Relaxed structures from a DFT study of an O vacancy near the interface of amorphous Al2O3 on amorphous In3GaZn2O8

They can include metastable forms and reference structures, such as a clean host or a free molecule. Learned potentials proposed many of the starting structures, and made any amorphous part.

A periodic cell (Al104Ga20In60O315Zn40, charge +2), relaxed in HSE06:
539
Lattice="11 11 0 -11 11 0 0 0 26.1985" pbc="T T T"
O 0.331 10.068 0.207
O 0.275 20.996 0.214
O -3.472 9.447 0.255
O 7.521 9.459 0.296
In -2.75 3.514 0.391
O 5.403 7.123 0.354
In -2.794 14.506 0.426
O -5.48 7.147 0.615
In 2.531 3.728 0.735
In 2.57 14.749 0.65
Zn -4.092 11.194 0.817
Zn 6.943 11.245 0.839
Zn -7.435 11.322 0.791
Zn 3.597 11.344 0.762
O -1.773 5.163 1.035
O -1.823 16.174 0.987
Ga -5.315 16.29 1.028
Ga -5.267 5.272 1.061
In 3.419 7.464 1.115
O 1.294 7.717 1.128
In -1.623 9.09 1.095
O -4.99 14.197 1.149
In 3.449 18.436 1.094
O 1.293 18.667 1.131
In -1.619 20.061 1.081
O 5.984 14.202 1.157
O 3.834 5.215 1.435
In 0.076 6.018 1.426
O 3.856 16.205 1.422
In 0.067 16.972 1.411
Zn 0.026 2.38 1.643
Zn 0.058 13.385 1.608
O -1.845 2.241 1.72
O -7.749 9.644 1.747
O 3.264 9.67 1.738
O -1.812 13.242 1.702
O -7.706 13.011 1.937
O 3.284 13.033 1.915
Zn 1.326 9.739 1.954
Zn 1.316 20.662 1.952
O 1.023 3.932 2.302
O 1.018 14.977 2.251
O -1.528 7.475 2.404
O -5.15 11.114 2.443
O 5.842 11.135 2.44
O -1.544 18.46 2.391
O -2.143 10.494 2.587
O 8.844 10.484 2.577
O -10.142 11.762 2.578
O 0.86 11.781 2.583
Zn -2.535 5.707 2.742
O -4.507 16.743 2.688
Zn -2.563 16.722 2.715
O -4.474 5.661 2.763
In -5.648 13.111 2.784
In 5.343 13.133 2.792
O -7.094 7.253 3.145
O 3.929 7.271 3.142
Zn 4.135 5.173 3.435
Zn 4.124 16.181 3.432
Ga -0.68 11.071 3.531
Ga 10.311 11.063 3.509
Ga -8.666 12.511 3.491
Ga 2.343 12.53 3.481
Zn -2.119 13.699 3.536
Zn -2.131 2.707 3.556
O 0.588 6.488 3.603
In -6.739 9.426 3.572
O 0.253 9.43 3.637
In 4.26 9.457 3.577
O 0.556 17.481 3.604
O 0.228 20.411 3.624
O -3.836 12.952 3.943
O -1.555 4.487 4.041
O 7.151 12.962 3.958
O -1.579 15.496 3.998
Ga -0.781 7.719 4.112
Ga -0.809 18.711 4.107
O -4.865 8.927 4.205
O 6.133 8.937 4.185
In -3.742 10.692 4.164
In 7.255 10.704 4.166
O -6.251 14.505 4.176
O 4.727 14.515 4.199
In 0.651 4.426 4.331
Zn 2.332 7.091 4.306
O -7.465 11.334 4.286
O 3.525 11.348 4.295
In 0.642 15.422 4.308
Zn 2.298 18.089 4.276
O -0.971 1.462 4.614
In -4.555 6.897 4.584
In 6.42 6.919 4.583
O -0.958 12.485 4.619
O 2.677 5.256 4.838
O 2.651 16.263 4.836
O 1.775 2.566 4.894
O 1.767 13.578 4.879
O -2.447 7.142 4.998
O -2.473 18.137 4.986
O -8.078 8.692 5.204
O 2.954 8.692 5.228
Zn 1.196 9.48 5.388
Zn 1.163 20.472 5.375
O -2.158 10.181 5.583
O 8.818 10.168 5.599
In -4.678 13.885 5.613
In 6.316 13.884 5.631
O -4.126 4.994 5.695
O -4.152 15.998 5.655
O -0.149 8.093 5.891
O -0.178 19.084 5.886
Zn -6.656 11.513 6.03
O -4.63 11.507 6.001
O 6.349 11.491 6.001
In -2.051 15.987 6.04
In -2.029 4.978 6.079
Zn 4.328 11.507 6.057
In 3.118 3.871 6.228
O -5.841 6.916 6.237
In 3.133 14.879 6.208
O 0.117 4.866 6.301
O 5.168 6.942 6.27
O 0.083 15.84 6.277
Zn 1.167 1.58 6.532
In 9.16 12.039 6.497
In -1.847 12.054 6.488
Zn 1.167 12.593 6.527
O -6.466 13.39 6.613
O 4.522 13.389 6.617
O -2.885 2.944 6.766
In -2.102 8.412 6.819
O -2.879 13.956 6.752
In -2.13 19.404 6.833
O -9.866 10.647 6.853
O 1.197 10.657 6.864
Zn 0.38 6.582 7.085
In -7.126 8.231 7.067
In 3.897 8.262 7.126
Zn 0.362 17.559 7.053
Zn -5.146 5.468 7.313
Zn -5.137 16.467 7.302
O -0.402 2.054 7.48
O -0.391 12.977 7.533
O -6.659 10.269 7.568
O 4.327 10.288 7.616
O -1.669 17.417 7.628
O -1.651 6.43 7.654
O 2.126 13.838 7.74
O 2.135 2.806 7.755
O 1.774 18.752 7.833
O 1.788 7.776 7.872
O -3.815 8.774 7.932
O 7.172 8.747 7.974
In -4.555 10.782 8.007
In 6.453 10.765 8.009
O 4.168 4.703 8.067
O 4.185 15.708 8.094
Ga 0.941 9.485 8.225
Ga 0.902 20.449 8.196
O -2.644 11.567 8.412
O 8.376 11.553 8.418
In -6.986 13.519 8.701
In 4.008 13.554 8.704
O -0.81 9.18 8.8
O -0.838 20.132 8.788
O -4.176 4.877 8.949
O 5.969 12.721 8.921
In -3.207 13.784 8.855
In 7.789 13.778 8.858
O -4.183 15.816 8.91
O -5.035 12.711 8.976
In 0.364 2.994 9.107
O -6.617 7.986 9.138
In 0.38 14.021 9.103
O 4.384 8.021 9.22
Zn -2.368 16.59 9.239
Zn -2.339 5.609 9.283
O -1.568 3.841 9.72
In -7.075 10.059 9.749
O -1.546 14.852 9.704
Zn 2.259 7.539 9.822
In -4.454 8.071 9.759
O -9.191 9.63 9.793
O 1.842 9.663 9.837
Zn 2.275 18.512 9.782
In 6.554 8.14 9.865
In 3.973 10.101 9.857
O -7.706 12.019 9.935
In 4.766 5.243 10.015
O 3.303 12.068 9.985
In 4.845 16.22 10.07
O -4.958 10.071 10.224
O 6.081 10.169 10.205
In -1.709 11.129 10.188
In 9.278 11.081 10.214
O -0.097 1.283 10.326
Ga -0.858 19.044 10.329
O 1.78 3.807 10.366
O -2.504 7.232 10.423
Ga -0.867 8.11 10.359
O -0.111 12.355 10.386
O 1.838 14.751 10.378
O -2.509 18.187 10.413
O 0.499 6.955 10.636
Zn -9.438 11.432 10.646
O 0.528 17.913 10.594
Zn 1.539 11.456 10.658
O -6.436 14.293 10.724
O 4.637 14.266 10.711
O -3.015 12.726 10.907
Zn 5.959 12.655 10.918
O 7.978 12.683 10.901
O 3.179 6.339 11.046
Zn -5.029 12.854 10.995
O 3.234 17.348 11.026
O 5.983 6.498 11.123
O -4.997 6.585 11.183
O -1.138 9.579 11.539
O -1.187 20.474 11.541
Ga 3 13.79 11.564
Ga -8.082 13.873 11.568
In 1.359 5.378 11.827
In 1.471 16.353 11.783
In -1.812 2.999 11.891
O -7.335 9.492 11.91
In -1.73 13.986 11.905
O 3.756 9.513 12.021
Zn -3.155 17.416 12.145
Zn -3.142 6.527 12.225
In -6.526 7.504 12.323
In 4.485 7.464 12.294
Zn -5.43 10.31 12.253
O 2.119 12.324 12.306
O -8.877 12.363 12.292
O -0.142 3.96 12.417
O -0.136 15.09 12.408
O -3.008 4.635 12.626
O -3.095 15.538 12.589
O 6.272 8.508 12.713
Zn 5.564 10.314 12.735
O -5.566 12.118 12.675
O 5.373 12.207 12.684
O 2.81 4.184 12.841
O 2.964 15.15 12.803
O -4.873 8.654 12.923
O -0.947 1.396 13.307
Ga -1.058 9.072 13.339
Ga -1.046 19.91 13.313
O -0.94 12.491 13.369
O -2.361 7.775 13.546
Ga 0.865 1.471 13.589
Ga 0.88 12.413 13.624
O -2.258 18.476 13.589
In 2.503 9.439 13.677
In -8.478 9.517 13.655
O 0.624 8.432 13.778
O 0.672 19.427 13.766
O 1.065 16.73 13.948
O 0.794 5.732 13.97
O 3.434 7.517 14.019
O -7.584 7.601 14.034
Al -0.038 4.228 14.132
O -5.517 14.639 14.15
Al -3.834 15.131 14.11
Al 0.197 15.244 14.099
Ga 5.958 13.041 14.179
O 5.738 14.881 14.235
Al -3.445 4.237 14.287
Ga -5.028 12.72 14.307
Zn 3.92 15.467 14.347
Zn 3.718 4.315 14.435
O 7.766 13.424 14.41
O -3.305 13.489 14.478
In 7.17 8.536 14.573
O -9.606 11.004 14.579
O 1.419 10.951 14.595
O 0.963 2.916 14.74
In -3.85 8.826 14.678
O 6.393 10.456 14.652
O 1.17 13.902 14.667
O 9.408 9.888 14.817
O -1.483 10.045 14.893
Al 0.855 18.106 14.944
O -1.53 4.48 15.039
Al 0.709 7.115 14.962
O -4.22 10.882 14.963
In 9.171 12.07 15.193
O -1.14 15.511 15.191
O -3.733 16.565 15.242
In -1.89 12.17 15.273
O -3.672 5.717 15.37
O -7.884 9.445 15.749
Al -2.007 16.966 15.728
O 3.104 9.344 15.753
O -0.724 18.23 15.844
O 4.033 5.743 15.93
O -0.839 7.287 15.891
Al 3.62 7.593 15.862
O 5.673 7.608 15.945
Al -7.292 7.706 15.857
O 5.349 12.589 15.923
O 4.16 16.841 15.874
Al -1.992 5.931 15.964
O -5.297 7.794 15.981
O -5.846 12.534 16.022
O 1.899 6.861 16.21
O 2.009 17.911 16.238
O 2.985 3.545 16.319
Al 5.754 5.807 16.311
Al -1.181 9.018 16.345
Al 1.885 10.511 16.302
Al -9.154 10.555 16.281
Al 6.196 11.063 16.269
O 3.183 14.556 16.25
Al -1.198 19.919 16.289
Al -5.143 5.942 16.407
Al 1.46 13.65 16.413
Al 1.206 2.652 16.496
O 8.111 8.372 16.599
Al -4.687 11.316 16.624
O -0.475 13.155 16.577
O -0.604 2.072 16.679
O -2.896 8.785 16.718
Al 2.571 16.245 16.681
Al 2.361 5.214 16.773
O 7.876 11.38 16.777
O 2.194 12.142 16.861
O -8.954 12.172 16.923
O 0.299 20.72 16.936
O 0.358 9.704 16.976
Al -6.499 13.855 16.978
Al 4.674 13.882 16.965
Al -0.805 14.847 16.989
O -5.183 15.084 17.043
O 0.923 15.358 16.97
O 0.662 4.307 17.113
O -3.184 12.16 17.089
O 5.795 15.248 17.238
O 5.534 9.822 17.328
O -2.14 16.016 17.318
Al -1.217 3.558 17.436
Al 6.544 8.28 17.43
O -2.078 5.148 17.548
Al -4.412 8.369 17.538
O -5.431 9.959 17.483
O 8.048 13.875 17.844
O 3.894 7.728 17.904
O -7.089 7.817 17.872
Al -3.732 15.532 17.923
O -4.295 6.494 17.962
O -4.385 17.25 18.007
Al -3.693 4.465 18.133
O -8.418 10.284 18.248
O 2.619 10.259 18.205
Al 4.122 9.412 18.315
Al -6.89 9.474 18.346
Al 7.921 12.212 18.337
O 4.293 13.042 18.448
O 2.693 16.336 18.447
O 2.553 5.329 18.527
O -6.829 13.109 18.529
Al 0.896 9.611 18.717
Al 2.637 12.141 18.706
Al -8.472 12.159 18.741
Al 0.827 20.598 18.67
Al -3.13 12.665 18.787
O 1.564 13.592 18.788
O 1.399 2.558 18.899
O -0.683 14.466 18.885
Al 2.768 18.006 18.936
Al 1.28 15.367 19.044
Al 1.09 4.37 19.12
Al 2.817 6.969 19.088
O 6.48 11.595 19.143
O 1.329 18.974 19.135
O -0.82 3.492 19.229
O 6.806 8.52 19.184
O -3.268 14.434 19.152
O 1.404 7.997 19.268
O -4.179 8.596 19.303
O -0.804 9.123 19.311
O -4.567 11.728 19.276
O -0.893 19.989 19.258
O 9.315 11.856 19.362
Al -0.031 12.872 19.427
O 0.09 16.693 19.361
O 0.039 5.764 19.498
O 0.806 11.235 19.519
O -1.649 11.999 19.468
Al -0.149 1.839 19.581
O -10.291 11.154 19.594
Al -3.781 6.859 19.709
Al -3.877 17.876 19.68
Al -1.435 15.81 19.799
O -2.219 17.433 19.844
Al -0.318 18.352 19.83
O -3.497 4.778 19.881
Al -0.328 7.46 19.945
Al -1.572 5.064 19.991
O 4.548 9.529 20.042
Al 5.104 12.543 19.979
O -2.071 6.838 20.053
Al -6.004 12.594 20.053
O -6.494 9.405 20.151
Al 6.325 9.995 20.248
Al 9.471 10.307 20.233
Al -4.657 10.044 20.332
Al -1.536 10.406 20.259
O -7.707 11.892 20.437
O 3.375 11.926 20.411
O 3.426 17.82 20.555
O 3.559 6.69 20.699
O 6.029 6.121 20.856
O -5.074 6.427 20.872
O 1.849 15.346 20.886
O 1.795 4.287 20.956
O 7.945 10.142 21.005
O 5.918 13.867 20.963
O -3.052 10.283 21.083
O -5.196 13.866 21.102
O 0.458 12.958 21.199
O 0.37 1.862 21.326
Al -6.183 7.799 21.303
Al 6.129 15.67 21.318
Al 3.77 10.449 21.438
Al 0.926 11.245 21.438
O -5.506 11.391 21.441
O 5.619 11.386 21.398
O 2.026 9.866 21.512
Al -7.255 10.478 21.502
Al -10.113 11.147 21.471
O -1.225 15.526 21.53
O -8.97 9.801 21.559
Al 2.945 16.529 21.645
O 0.072 18.361 21.554
O -1.177 4.648 21.67
Al 2.826 5.475 21.737
O 0.11 7.466 21.665
O -0.612 10.456 21.734
Al -5.15 15.538 21.657
O -0.646 21.348 21.738
Al 4.936 7.441 21.766
O 6.202 8.682 21.9
O -4.86 8.831 21.972
Al 1.279 3.074 22.13
Al 1.37 14.118 22.065
O 4.353 15.594 22.207
Al 6.501 12.724 22.286
O 4.194 4.538 22.433
Al 1.652 8.226 22.4
Al -4.544 12.637 22.398
Al 1.646 19.127 22.376
Al 0.055 16.72 22.46
Al 0.054 5.798 22.567
O -7.411 8.264 22.585
O 3.565 8.398 22.59
Al 7.529 9.576 22.616
Al -3.479 9.614 22.662
O -2.896 13.297 22.723
O 8.152 13.303 22.709
O -3.847 4.862 22.839
O 1.826 17.3 22.772
O 1.829 6.364 22.852
O -3.89 15.811 22.91
Al -2.211 4.106 23.009
O 2.736 13.46 23.017
Al -2.21 15.112 22.966
O -8.369 13.316 23.063
O -7.088 10.875 23.324
O 3.969 10.952 23.256
O 0.564 15.052 23.291
O 0.627 4.076 23.377
Al -0.599 10.03 23.418
O 0.989 11.48 23.399
Al -0.594 20.977 23.446
O -2.065 8.93 23.47
O -10.085 11.314 23.461
Al 4.136 14.414 23.516
O -2.077 19.882 23.461
O 5.118 6.709 23.55
O -4.055 11.084 23.577
O 7.039 11.078 23.559
Al -7.018 14.261 23.639
O -1.32 16.863 23.631
O -5.511 13.356 23.742
O 5.56 13.364 23.689
O -1.245 5.916 23.783
Al 2.631 11.879 23.845
O 0.664 19.724 23.839
O 0.712 8.87 23.871
Al -8.46 11.74 23.906
O -6.047 6.423 24.085
Al -4.496 5.76 24.243
Al -6.913 7.887 24.217
Al 4.093 8.04 24.22
Al -4.513 16.825 24.235
Al 5.395 10.891 24.319
Al 8.476 12.455 24.257
Al -2.438 12.571 24.292
Al -1.82 7.409 24.421
Al -5.653 10.777 24.373
Al -1.805 18.356 24.381
O -1.678 3.369 24.619
O -1.19 11.342 24.561
O 9.762 11.284 24.594
O -1.678 14.359 24.603
O -3.508 7.124 24.837
O -5.683 9.079 24.838
O 5.363 9.171 24.792
Al 0.067 14.793 24.948
O -3.501 18.132 24.853
Al 0.049 3.809 25.001
O 2.773 8.02 25.339
Al 0.528 11.582 25.337
O 3.993 14.397 25.297
O 2.754 19.012 25.341
Al 0.444 0.551 25.405
O -7.081 14.316 25.39
O 2.341 11.576 25.517
O -4.594 15.659 25.543
O -4.436 4.603 25.581
Al 0.96 8.424 25.623
O -8.735 11.525 25.582
O -3.579 12.804 25.645
Al -5.362 13.555 25.625
Al 5.665 13.599 25.608
Al 0.953 19.339 25.612
O 7.43 12.784 25.658
O -0.794 7.798 25.789
Al -4.512 8.199 25.834
Al 6.501 8.259 25.808
O 5.166 11.783 25.835
O 0.452 13.294 25.844
O -0.8 18.705 25.772
O 0.405 2.277 25.875
O -5.847 11.733 25.862
O 0.985 15.91 25.949
O 0.987 4.903 26.015
